Relaxed structures: amorphous SiO2/HfO2 with an oxide layer of 75% Nd and 25% Nb

Each slab has the added oxide between SiO2 below and HfO2 above. Learned potentials melted, quenched and relaxed it. DFT then relaxed only its middle, for up to 12 steps.

A slab (Hf24Nb2Nd6O110Si24), relaxed in r2SCAN:
166
Lattice="10.5 0 0 0 10.5 0 0 0 30" pbc="T T F"
O 9.397 2.346 5.423
O 8.346 4.826 5.43
O 0.727 4.237 5.456
Si 9.644 3.925 5.825
O 1.41 1.772 5.893
O 10.32 10.194 5.914
O 6.551 6.678 6.036
O 3.377 3.662 6.1
Si 10.37 1.303 6.209
Si 1.814 3.294 6.303
O 2.364 9.515 6.418
Si 7.235 5.285 6.546
O 4.699 8.564 6.642
O 6.019 4.172 6.691
Si 0.819 9.331 6.869
O 4.219 6.012 6.961
Si 5.361 7.169 7.029
Si 4.443 4.417 7.084
O 0.429 7.787 7.197
O 9.6 4.135 7.412
Si 3.451 9.07 7.546
O 9.992 1.498 7.79
O 1.483 3.366 7.901
O 7.773 5.666 8.056
O 2.749 7.837 8.384
O 0.869 9.965 8.369
Si 0.24 4.218 8.53
Si 1.226 7.245 8.545
O 4.053 10.207 8.549
O 4.112 3.984 8.609
O 0.948 5.666 8.642
O 5.928 7.349 8.556
Si 10.428 0.563 9.044
Si 6.839 6.157 9.31
O 9.059 10.283 9.38
O 6.392 10.2 9.458
Si 4.968 0.439 9.692
O 5.19 2.066 9.741
O 6.093 4.815 9.938
O 0.544 7.678 9.899
Si 4.905 3.675 9.965
O 10.168 3.854 9.998
O 0.552 1.456 10.23
Si 7.755 10.346 10.285
O 7.689 6.79 10.532
O 7.663 1.324 10.943
Si 0.209 2.79 11.074
O 4.427 0.12 11.197
O 4.033 3.912 11.337
Si 0.671 8.099 11.412
O 7.945 9.232 11.432
O 0.55 9.664 11.452
O 1.518 3.286 11.842
Si 8.177 7.664 11.822
O 9.825 7.391 12.124
O 9.601 2.428 12.234
O 2.049 7.612 12.166
Si 8.008 1.898 12.396
Si 2.989 3.457 12.509
Si 4.082 0.462 12.732
O 6.975 3.059 12.81
O 3.484 1.981 13.015
O 2.779 10.071 13.149
Nd 10.337 0.091 13.286
O 7.594 7.44 13.272
O 8.088 0.754 13.505
Si 2.488 8.477 13.5
O 2.817 4.416 13.819
O 5.169 0.25 13.883
O 1.113 8.624 14.341
O 3.648 7.903 14.439
Nd 9.512 6.813 14.643
Nb 6.66 3.36 14.698
O 7.046 5.199 14.82
O 9.274 9.164 14.758
O 0.314 4.636 14.928
Nd 6.971 9.639 15.081
Si 1.91 4.416 15.244
O 0.404 0.784 15.335
O 5.121 2.838 15.468
O 7.988 2.615 15.626
Nd 3.586 1.137 15.782
O 2.031 2.921 15.885
O 7.447 7.505 15.999
Si 7.057 5.987 16.283
Nb 10.46 9.557 16.296
Nd 10.193 2.7 16.384
O 2.282 5.47 16.445
O 0.251 7.719 16.451
Nd 2.781 7.722 16.502
O 5.296 10.299 16.723
O 1.904 9.96 16.834
O 8.415 5.267 16.925
O 5.623 5.623 16.919
O 8.817 10.394 16.897
O 0.148 4.007 18.4
O 3.537 1.266 18.481
O 0.139 1.352 18.505
O 3.544 4.048 18.632
O 3.477 6.608 18.588
O 7.079 9.149 18.629
O 3.56 9.189 18.609
O 0.046 9.319 18.576
O 7.067 1.215 18.658
O 0.17 6.52 18.72
Hf 5.361 10.346 18.731
Hf 5.138 5.356 18.828
Hf 9.003 5.366 18.85
Hf 1.845 5.173 18.869
O 7.095 6.225 18.944
Hf 1.862 10.412 18.896
Hf 8.717 10.377 18.924
O 5.585 3.695 19.924
O 8.667 3.66 19.907
Hf 3.594 2.562 20.049
Hf 0.082 2.592 20.07
Hf 7.066 2.417 20.213
Hf 7.061 7.813 20.191
Hf 0.083 7.879 20.203
Hf 3.566 7.885 20.218
O 1.783 3.718 20.326
O 8.82 8.941 20.414
O 1.804 9.006 20.409
O 5.329 8.955 20.369
O 1.849 1.226 20.548
O 5.259 1.204 20.571
O 8.893 1.193 20.599
O 1.875 6.417 20.609
O 5.191 6.437 20.612
O 8.934 6.44 20.649
O 0.074 2.344 22.273
O 3.58 2.34 22.27
O 7.08 2.342 22.271
O 0.073 7.596 22.285
O 3.579 7.592 22.282
O 7.081 7.594 22.284
O 0.082 5.069 22.478
O 3.582 5.067 22.474
O 7.084 5.067 22.476
O 0.081 10.316 22.471
O 3.581 10.314 22.468
O 7.083 10.314 22.471
Hf 1.831 0.93 22.754
Hf 5.333 0.929 22.754
Hf 8.831 0.932 22.756
Hf 1.832 6.182 22.768
Hf 5.334 6.181 22.767
Hf 8.832 6.185 22.771
Hf 0.082 3.593 23.86
Hf 3.582 3.592 23.857
Hf 7.083 3.591 23.859
Hf 0.081 8.849 23.866
Hf 3.582 8.847 23.863
Hf 7.082 8.847 23.865
O 1.831 2.299 24.224
O 5.332 2.298 24.226
O 8.83 2.299 24.231
O 1.829 7.553 24.238
O 5.331 7.552 24.239
O 8.829 7.553 24.246
O 1.835 4.739 24.291
O 5.332 4.738 24.289
O 8.834 4.74 24.292
O 1.833 9.994 24.285
O 5.331 9.994 24.286
O 8.832 9.996 24.288

A slab (Hf24Nb2Nd6O110Si24), relaxed in r2SCAN:
166
Lattice="10.5 0 0 0 10.5 0 0 0 30" pbc="T T F"
O 9.19 0.723 5.428
O 6.332 1.3 5.408
O 3.861 0.31 5.571
O 1.359 10.039 5.654
O 3.289 8.157 5.835
O 3.444 5.372 5.987
Si 7.74 1.018 6.182
Si 2.856 9.693 6.217
Si 10.483 0.13 6.3
Si 4.929 1.329 6.261
O 4.402 2.863 6.341
Si 3.821 6.833 6.614
O 5.456 6.79 6.631
Si 3.469 4.04 6.937
O 7.414 4.981 6.901
O 1.947 3.514 6.987
O 8.003 7.577 6.997
O 7.447 10.14 6.964
O 9.841 3.925 7.135
O 0.426 1.409 7.17
O 7.867 2.301 7.169
O 9.927 9.384 7.173
Si 6.879 6.454 7.325
Si 0.567 2.962 7.561
Si 8.284 3.799 7.596
Si 8.409 9.022 7.602
O 5.157 0.792 7.795
O 3.045 9.826 7.847
O 3.082 6.84 8.092
O 3.98 4.497 8.442
O 5.314 8.679 8.615
Si 4.472 10.071 8.621
O 6.716 6.516 8.945
O 0.556 2.949 9.179
O 8.104 3.951 9.188
O 8.279 9.181 9.194
Si 3.373 5.773 9.263
Si 5.652 7.494 9.696
O 4.32 0.107 10.15
O 2.179 5.375 10.234
O 4.458 6.526 10.175
O 1.929 1.223 10.527
Si 7.194 3.949 10.476
Si 0.745 2.317 10.646
O 0.145 9.01 10.646
Si 9.082 8.985 10.637
O 6.4 2.684 10.797
O 6.285 7.91 11.111
O 9.847 1.75 11.192
Si 3.143 0.488 11.277
O 7.253 5.296 11.282
O 8.742 7.527 11.4
O 8.348 10.176 11.569
O 1.178 3.478 11.687
Si 2.105 4.795 11.761
Si 7.342 6.865 11.807
O 2.874 9.676 12.083
O 3.902 1.607 12.246
Nd 6.277 0.829 12.339
O 3.591 4.28 12.301
Si 9.346 0.776 12.433
O 1.55 5.875 12.796
Nd 1.133 8.535 12.754
O 10.496 10.47 13.12
Si 4.122 2.981 13.175
O 8.232 1.601 13.291
O 6.976 6.695 13.337
O 5.69 2.87 13.53
O 5.65 9.748 13.934
O 3.297 3.035 14.561
O 2.64 7.702 14.637
O 9.059 7.387 14.782
Nd 2.308 5.275 14.94
Si 7.531 6.726 14.851
O 0.477 8.947 15.25
Nd 7.33 2.977 15.422
O 8.309 9.898 15.365
O 0.329 4.292 15.485
O 7.781 5.281 15.486
Nb 6.35 9.679 15.607
O 6.613 7.69 15.729
Si 9.409 8.767 15.66
O 6.137 1.072 15.791
O 0.711 1.308 15.752
Si 1.776 8.136 15.92
Nd 4.035 1.791 16.491
O 1.265 6.672 16.468
Nb 0.458 2.749 16.662
O 5.576 3.369 16.999
Nd 9.678 5.84 16.976
O 9.073 3.19 17.105
O 2.259 3.341 17.124
O 2.349 9.011 17.13
O 9.284 8.249 17.171
O 5.241 9.498 17.178
O 0.422 2.108 18.772
O 3.897 2.067 18.825
O 0.319 4.614 18.772
O 7.48 4.685 18.813
O 3.884 4.689 18.922
O 7.382 7.346 18.881
O 0.305 9.832 18.942
O 7.472 9.875 18.863
O 7.357 2.151 19.009
Hf 5.709 3.55 19.03
O 0.322 7.272 18.956
O 3.898 7.637 18.991
Hf 5.772 8.621 18.956
Hf 1.966 8.57 19.064
Hf 9.047 3.385 19.246
Hf 2.209 3.544 19.208
Hf 9.112 8.71 19.234
O 2.37 10.197 20.225
O 5.435 10.174 20.251
Hf 7.342 0.746 20.396
Hf 0.391 0.775 20.361
Hf 3.923 6.146 20.412
Hf 7.379 6.051 20.439
Hf 3.918 0.957 20.505
Hf 0.365 5.992 20.492
O 5.664 4.959 20.593
O 9.133 4.883 20.692
O 2.119 4.956 20.659
O 9.126 10.2 20.712
O 2.128 2.212 20.849
O 5.608 2.215 20.877
O 9.218 2.16 20.856
O 9.116 7.446 20.895
O 2.094 7.457 20.878
O 5.681 7.473 20.867
O 0.391 1.056 22.546
O 3.887 1.056 22.548
O 7.39 1.056 22.547
O 0.391 6.306 22.551
O 3.888 6.306 22.552
O 7.387 6.307 22.551
O 0.388 3.577 22.739
O 3.889 3.578 22.744
O 7.389 3.578 22.742
O 0.388 8.827 22.742
O 3.892 8.83 22.741
O 7.388 8.828 22.745
Hf 2.138 2.46 23.032
Hf 5.638 2.461 23.032
Hf 9.139 2.46 23.032
Hf 2.14 7.71 23.035
Hf 5.637 7.709 23.038
Hf 9.139 7.71 23.036
Hf 0.389 5.043 24.13
Hf 3.888 5.044 24.133
Hf 7.389 5.044 24.131
Hf 0.389 10.295 24.128
Hf 3.89 10.295 24.129
Hf 7.389 10.293 24.131
O 2.137 1.084 24.505
O 5.64 1.078 24.499
O 9.138 1.08 24.501
O 2.139 6.334 24.507
O 5.636 6.329 24.507
O 9.139 6.331 24.505
O 2.136 3.892 24.559
O 5.64 3.889 24.561
O 9.139 3.89 24.559
O 2.14 9.144 24.558
O 5.638 9.138 24.566
O 9.139 9.14 24.562

A slab (Hf24Nb2Nd6O110Si24), relaxed in r2SCAN:
166
Lattice="10.5 0 0 0 10.5 0 0 0 30" pbc="T T F"
O 3.067 4.83 5.476
O 4.667 7.1 5.544
O 5.625 4.54 5.595
O 2.52 8.545 5.671
O 5.421 1.825 5.856
O 1.335 2.779 5.885
O 0.708 10.421 5.928
Si 4.436 5.567 5.989
O 0.04 7.7 6.005
O 4.965 9.688 5.988
O 9.241 5.176 6.116
Si 4.02 8.399 6.28
O 3.071 0.876 6.377
O 7.597 3.036 6.354
Si 1.106 8.886 6.388
Si 1.522 1.25 6.491
Si 5.995 3.208 6.46
Si 2.011 4.146 6.517
Si 4.64 0.647 6.622
Si 10.241 6.297 6.783
O 1.077 5.396 6.971
Si 8.636 4.002 7.085
O 4.352 5.691 7.61
O 9.753 3.099 7.826
O 2.792 3.655 7.871
O 3.855 8.33 7.91
O 1.115 1.322 8.036
O 5.402 3.393 7.984
O 1.316 8.785 8.015
O 5.012 0.699 8.206
O 7.817 4.798 8.241
O 9.558 6.74 8.203
Si 4.153 4.334 8.469
Si 10.461 2.067 8.844
Si 2.661 8.774 8.932
Si 8.626 5.834 9.171
Si 4.702 0.236 9.716
O 9.475 1.099 9.691
O 3.171 10.107 9.703
O 0.791 2.983 9.9
O 7.671 6.835 9.989
O 2.247 7.646 10.019
O 4.085 4.277 10.08
O 9.556 5.085 10.318
O 5.774 9.756 10.336
O 4.721 1.637 10.564
Si 4.226 3.019 11.143
Si 9.368 1.132 11.336
Si 1.103 2.718 11.437
Nd 7.221 8.479 11.376
Si 1.783 7.583 11.558
O 2.689 2.799 11.717
O 0.406 1.359 11.898
O 8.357 2.22 11.851
Si 9.996 5.22 11.872
O 0.815 6.284 11.916
O 0.865 8.84 11.949
O 9.096 10.123 11.909
O 0.521 3.956 12.316
O 3.156 7.229 12.346
O 4.981 3.632 12.412
O 8.811 5.311 12.93
Si 10.108 9.221 12.915
Nd 2.757 4.959 13.01
O 5.777 7.711 13.031
O 9.057 8.069 13.236
Nd 6.916 2.774 13.469
O 6.511 0.587 13.854
O 2.888 9.316 13.873
Nb 4.238 7.887 14.091
O 0.287 9.964 14.214
Nd 7.723 6.664 14.607
O 3.233 6.394 14.707
O 2.884 3.558 14.755
Si 1.829 10.013 14.88
O 6.427 4.377 15.132
Si 6.333 10.273 15.211
O 2.219 1.029 15.31
O 4.921 9.4 15.363
O 0.378 2.859 15.464
O 5.483 6.954 15.5
O 7.391 9.019 15.524
Si 1.972 2.6 15.699
O 8.47 2.765 16.044
O 1.788 9.077 16.201
O 6.537 0.698 16.524
Nd 3.938 4.888 16.538
O 8.318 5.594 16.532
Si 9.932 2.799 16.783
Nb 7.152 3.941 16.871
O 9.743 7.752 17.036
Hf 5.525 8.197 17.097
O 5.413 3.105 17.203
O 2.242 3.172 17.185
Nd 8.79 9.914 17.209
O 1.863 5.939 17.282
Hf 1.183 7.789 17.546
O 10.166 1.4 17.623
O 10.083 4.022 17.855
O 4.325 6.857 17.89
O 4.767 9.77 18.099
O 7.205 7.952 18.192
O 6.818 5.247 18.339
Hf 8.652 6.451 18.421
Hf 5.823 1.342 18.455
O 7.513 2.767 18.551
O 0.273 9.522 18.746
Hf 1.297 4.658 18.77
O 7.357 -0.001 18.862
O 3.5 4.502 18.943
O 3.742 1.302 19.11
O 0.17 6.596 19.122
O 2.385 8.137 19.432
Hf 0.359 1.064 19.58
Hf 3.855 6.475 19.813
Hf 3.726 9.809 19.849
O 1.455 2.831 19.855
Hf 6.998 4.147 20.022
O 8.798 8.105 20.147
Hf 6.903 9.027 20.085
O 5.525 2.715 20.159
Hf 3.554 2.965 20.215
O 5.076 8.111 20.178
O 8.626 5.347 20.271
Hf 0.23 8.3 20.342
O 1.885 0.097 20.542
O 9.311 0.508 20.543
O 2.067 5.661 20.536
O 5.513 0.093 20.554
O 5.442 5.443 20.578
O 0.209 4.159 22.141
O 3.706 4.157 22.142
O 7.206 4.158 22.14
O 0.208 9.409 22.139
O 3.706 9.408 22.14
O 7.208 9.409 22.138
O 0.209 1.436 22.334
O 3.708 1.435 22.335
O 7.207 1.435 22.333
O 0.209 6.686 22.334
O 3.708 6.684 22.337
O 7.209 6.685 22.333
Hf 1.958 0.323 22.624
Hf 5.457 0.322 22.623
Hf 8.958 0.323 22.622
Hf 1.957 5.572 22.626
Hf 5.458 5.571 22.625
Hf 8.959 5.572 22.625
Hf 0.209 2.907 23.724
Hf 3.708 2.907 23.725
Hf 7.208 2.907 23.724
Hf 0.208 8.159 23.724
Hf 3.709 8.158 23.725
Hf 7.209 8.158 23.721
O 1.959 1.76 24.148
O 5.458 1.762 24.148
O 8.957 1.76 24.147
O 1.955 4.202 24.101
O 5.458 4.203 24.1
O 8.958 4.201 24.097
O 1.958 7.011 24.15
O 5.46 7.013 24.148
O 8.958 7.011 24.149
O 1.956 9.453 24.098
O 5.459 9.453 24.097
O 8.956 9.452 24.095

A slab (Hf24Nb2Nd6O110Si24), relaxed in r2SCAN:
166
Lattice="10.5 0 0 0 10.5 0 0 0 29" pbc="T T F"
O 4.816 9.271 5.022
O 5.303 1.534 5.148
O 2.946 6.941 5.245
O 7.318 10.379 5.233
O 1.127 8.597 5.336
O 5.71 4.229 5.449
Si 5.718 0.02 5.596
O 1.994 0.681 5.665
O 5.503 6.865 5.73
Si 4.252 7.87 5.738
O 0.053 6.23 5.812
O 7.854 5.862 5.948
Si 1.434 7.113 5.931
O 9.991 10.393 5.939
Si 5.011 2.874 6.03
O 3.381 3.003 5.996
O 0.699 2.908 6.106
Si 8.499 0.38 6.245
O 8.59 2.023 6.223
Si 6.28 5.552 6.236
Si 1.025 9.971 6.164
Si 2.096 2.129 6.421
Si 9.253 5.872 6.78
Si 9.8 2.844 6.953
O 5.594 0.103 7.219
O 3.852 8.416 7.205
O 9.397 4.352 7.319
O 5.571 2.79 7.575
O 1.685 7.072 7.55
O 1.512 9.627 7.695
O 8.112 10.235 7.688
O 6.005 5.307 7.837
O 2.183 1.842 8.026
O 9.069 6.907 8.044
Si 2.499 8.381 8.086
O 10.091 1.973 8.289
Si 6.66 10.375 8.401
Si 5.738 3.947 8.714
Si 0.998 2.4 9.057
O 1.593 3.909 9.172
O 6.358 8.938 9.205
O 4.325 4.328 9.413
Si 9.594 7.256 9.549
O 6.744 0.942 9.592
O 0.103 8.532 9.646
O 6.934 3.63 9.723
O 2.738 8.557 9.664
Si 2.934 3.994 10.154
O 10.366 5.984 10.241
O 8.34 7.715 10.471
O 0.491 2.114 10.618
Si 1.413 8.784 10.594
Si 6.867 8.389 10.661
O 3.141 2.615 10.913
Si 7.225 0.745 11.137
O 2.437 5.223 11.117
O 8.83 0.898 11.342
Si 7.085 3.503 11.335
Si 1.011 5.94 11.424
O 6.062 7.281 11.52
O 8.711 3.509 11.642
O 1.393 7.521 11.617
O 6.895 9.737 11.609
O 1.339 10.019 11.584
Si 9.721 2.205 11.693
O 6.554 2.04 11.861
O 6.255 4.7 11.949
Nd 2.119 1.508 12.499
Si 6.318 6.154 12.693
O 0.476 5.56 12.871
O 10.466 2.251 13.118
Nd 0.116 8.398 13.53
O 7.662 6.165 13.593
O 5.173 6.176 13.839
O 3.127 3.172 14.089
O 2.262 7.881 14.136
Nd 9.546 4.599 14.432
O 2.953 0.381 14.467
Nd 2.919 5.652 14.746
O 8.403 0.829 14.89
O 7.161 3.819 14.952
O 9.784 7.156 15.096
O 0.593 9.867 15.14
O 5.16 1.561 15.505
Nb 3.346 1.977 15.452
Hf 6.461 5.638 15.489
Nb 2.769 9.078 15.536
O 1.045 4.728 15.637
O 4.491 8.612 15.714
Hf 10.13 0.989 15.854
Hf 7.104 1.962 15.88
O 1.31 2.115 15.956
O 4.687 4.892 16.058
O 7.32 7.623 16.164
O 8.509 5.49 16.39
Si 8.855 7.12 16.412
O 9.11 2.747 16.612
O 1.962 7.838 16.757
O 3.334 2.736 17.283
O 2.544 10.241 17.285
Hf 1.336 3.773 17.395
O 6.946 0.592 17.492
O 10.038 0.097 17.646
O 6.554 3.029 17.602
Nd 5.89 9.102 17.561
O 9.75 7.593 17.721
O 6.45 5.438 17.845
O 2.845 5.122 17.936
Hf 8.266 4.114 18.049
Hf 0.934 9.096 17.995
Hf 4.783 4.104 18.074
O 10.221 4.8 18.137
O 0.951 2.389 18.832
O 4.6 7.561 18.904
O 7.339 8.099 18.939
Nd 3.071 1.16 19.157
Hf 6.6 1.374 19.345
O 4.914 2.592 19.421
O 8.436 2.608 19.396
Hf 10.218 6.308 19.436
Hf 2.992 6.473 19.431
O 1.306 7.685 19.393
Hf 9.919 1.165 19.454
Hf 6.393 6.61 19.505
O 5.088 10.445 19.641
O 8.284 5.427 19.786
O 1.097 10.315 19.789
O 4.681 5.194 19.886
O 8.256 0.094 19.963
O 1.315 5.239 20.013
O 3.037 1.138 21.538
O 6.532 1.135 21.539
O 10.037 1.134 21.544
O 3.039 6.388 21.545
O 6.534 6.385 21.548
O 10.034 6.384 21.548
O 3.031 3.861 21.74
O 6.533 3.86 21.739
O 10.037 3.857 21.739
O 3.033 9.113 21.743
O 6.535 9.107 21.738
O 10.034 9.108 21.735
Hf 1.284 4.973 22.032
Hf 4.783 4.975 22.033
Hf 8.286 4.974 22.03
Hf 1.283 10.225 22.024
Hf 4.785 10.222 22.026
Hf 8.284 10.223 22.025
Hf 3.033 2.385 23.125
Hf 6.532 2.387 23.123
Hf 10.034 2.388 23.126
Hf 3.034 7.638 23.129
Hf 6.535 7.636 23.13
Hf 10.034 7.64 23.127
O 1.292 1.092 23.498
O 4.786 1.092 23.497
O 8.277 1.095 23.495
O 1.29 6.345 23.502
O 4.784 6.342 23.507
O 8.286 6.344 23.503
O 1.282 3.532 23.558
O 4.78 3.532 23.553
O 8.286 3.534 23.55
O 1.28 8.785 23.552
O 4.785 8.782 23.551
O 8.285 8.786 23.551

A slab (Hf24Nb2Nd6O110Si24), relaxed in r2SCAN:
166
Lattice="10.5 0 0 0 10.5 0 0 0 30" pbc="T T F"
O 3.835 1.949 5.449
O 5.42 7.312 5.447
O 4.566 9.791 5.531
O 7.179 9.641 5.609
O 4.214 4.76 5.696
O 2.009 0.063 5.882
O 0.617 8.298 5.939
O 9.753 10.49 5.94
O 2.869 7.014 5.986
Si 5.799 8.831 6.014
Si 3.579 0.453 6.092
O 0.619 5.64 6.075
Si 4.319 6.324 6.191
O 7.817 1.751 6.298
Si 3.627 3.347 6.295
Si 8.202 0.136 6.421
Si 0.658 9.84 6.437
O 2.006 3.444 6.472
Si 1.352 7.005 6.535
O 9.778 3.491 6.583
Si 0.667 4.243 6.905
Si 8.435 2.931 7.283
O 5.976 8.555 7.607
O 3.978 0.544 7.67
O 4.425 3.103 7.69
O 7.401 4.099 7.806
O 4.625 6.351 7.794
O 0.725 9.852 8.046
O 8.092 10.269 8.015
O 1.272 7.04 8.168
Si 4.677 1.736 8.529
O 0.771 4.534 8.503
O 8.822 2.155 8.649
Si 5.634 7.336 8.62
O 6.238 1.427 8.853
O 9.264 6.034 8.876
Si 7.788 0.97 9.064
Si 7.869 5.135 9.069
Si 0.385 5.977 9.083
O 6.863 6.361 9.069
Si 1.245 9.879 9.594
O 1.535 0.98 9.865
O 5.038 8.002 9.936
O 2.601 8.972 9.867
O 3.979 1.892 9.963
O 7.984 0.319 10.497
O 3.214 6.267 10.514
O 0.092 9.23 10.502
Si 2.519 2.046 10.625
O 2.099 3.65 10.611
O 7.805 4.57 10.575
Si 3.556 7.886 10.636
O 0.728 5.917 10.659
Nd 8.52 8.745 10.843
Si 2.148 5.21 11.162
O 2.533 1.649 12.169
Si 7.407 4.974 12.154
O 3.74 8.221 12.175
O 5.872 5.061 12.518
O 8.081 6.511 12.468
O 2.293 5.084 12.76
O 8.316 3.838 12.955
O 5.88 0.01 13.065
O 8.067 8.991 13.139
Nd 3.688 10.339 13.39
Nd 1.164 3.096 13.523
O 8.234 1.189 13.615
Nd 4.317 6.44 13.761
Si 7.817 7.463 13.854
Si 7.257 10.361 13.855
Si 8.293 2.721 14.154
O 6.333 7.303 14.39
O 2.081 1.304 14.564
O 3.224 8.47 14.656
O 9.03 7.185 14.883
O 9.715 2.947 14.954
O 7.025 3.038 15.095
O 7.167 9.936 15.38
O 4.423 0.779 15.555
O 1.758 3.594 15.7
O 0.913 7.706 15.901
Nb 3.056 2.012 15.996
O 3.224 6.303 15.99
Si 2.553 7.801 15.979
Si 9.937 7.122 16.246
O 4.444 3.486 16.367
O 10.081 5.535 16.671
Nb 6.266 3.199 16.817
Nd 5.49 9.709 16.836
Hf 0.011 3.68 16.852
O 6.956 4.867 17.199
O 3.08 8.742 17.179
O 6.69 1.44 17.344
O 2.262 1.377 17.451
O 9.205 7.852 17.473
O 8.961 3.072 18.015
Nd 3.274 5.176 18.177
O 1.161 3.634 18.533
O 4.531 7.103 18.715
O 6.847 9.924 18.816
O 1.757 6.846 18.874
O 4.278 10.278 18.913
O 9.327 10.347 18.923
Hf 8.022 1.395 19.038
O 3.955 3.038 18.972
O 6.652 3.221 19.036
Hf 7.912 4.868 19.066
O 7.242 6.753 19.086
Hf 8.316 8.521 19.139
Hf 3.029 8.478 19.249
O 1.691 10.155 19.262
Hf 3.029 1.314 19.4
O 9.718 5.121 19.991
O 9.666 1.809 20.367
Hf 0.419 3.42 20.41
O 4.463 5.12 20.407
Hf 5.622 6.804 20.43
O 9.817 8.364 20.441
Hf 5.305 3.319 20.546
Hf 0.615 6.718 20.497
Hf 5.627 10.177 20.529
Hf 0.193 10.381 20.452
O 7.044 1.303 20.818
O 4.461 8.504 20.793
O 4.451 1.416 20.881
O 1.657 1.66 20.878
O 6.971 4.915 20.901
O 7.042 8.534 20.948
O 1.643 4.974 20.995
O 1.814 8.33 20.999
O 0.574 3.228 22.599
O 5.82 3.244 22.598
O 0.578 6.731 22.601
O 5.823 6.733 22.598
O 0.571 10.236 22.594
O 5.821 10.231 22.591
O 3.098 3.237 22.797
O 8.348 3.237 22.793
O 3.101 6.735 22.794
O 8.353 6.731 22.787
O 3.098 10.236 22.786
O 8.345 10.233 22.797
Hf 1.983 1.485 23.08
Hf 7.236 1.485 23.079
Hf 1.985 4.986 23.085
Hf 7.232 4.986 23.083
Hf 1.986 8.486 23.078
Hf 7.234 8.48 23.079
Hf 4.569 3.237 24.184
Hf 9.819 3.232 24.181
Hf 4.571 6.736 24.183
Hf 9.819 6.731 24.181
Hf 4.569 10.235 24.174
Hf 9.821 10.232 24.179
O 5.862 1.487 24.546
O 0.613 8.488 24.547
O 0.612 1.48 24.553
O 3.422 1.484 24.605
O 8.672 1.486 24.607
O 0.612 4.981 24.555
O 3.422 4.989 24.615
O 5.863 4.988 24.558
O 8.671 4.986 24.609
O 3.422 8.489 24.605
O 5.863 8.486 24.55
O 8.672 8.478 24.607
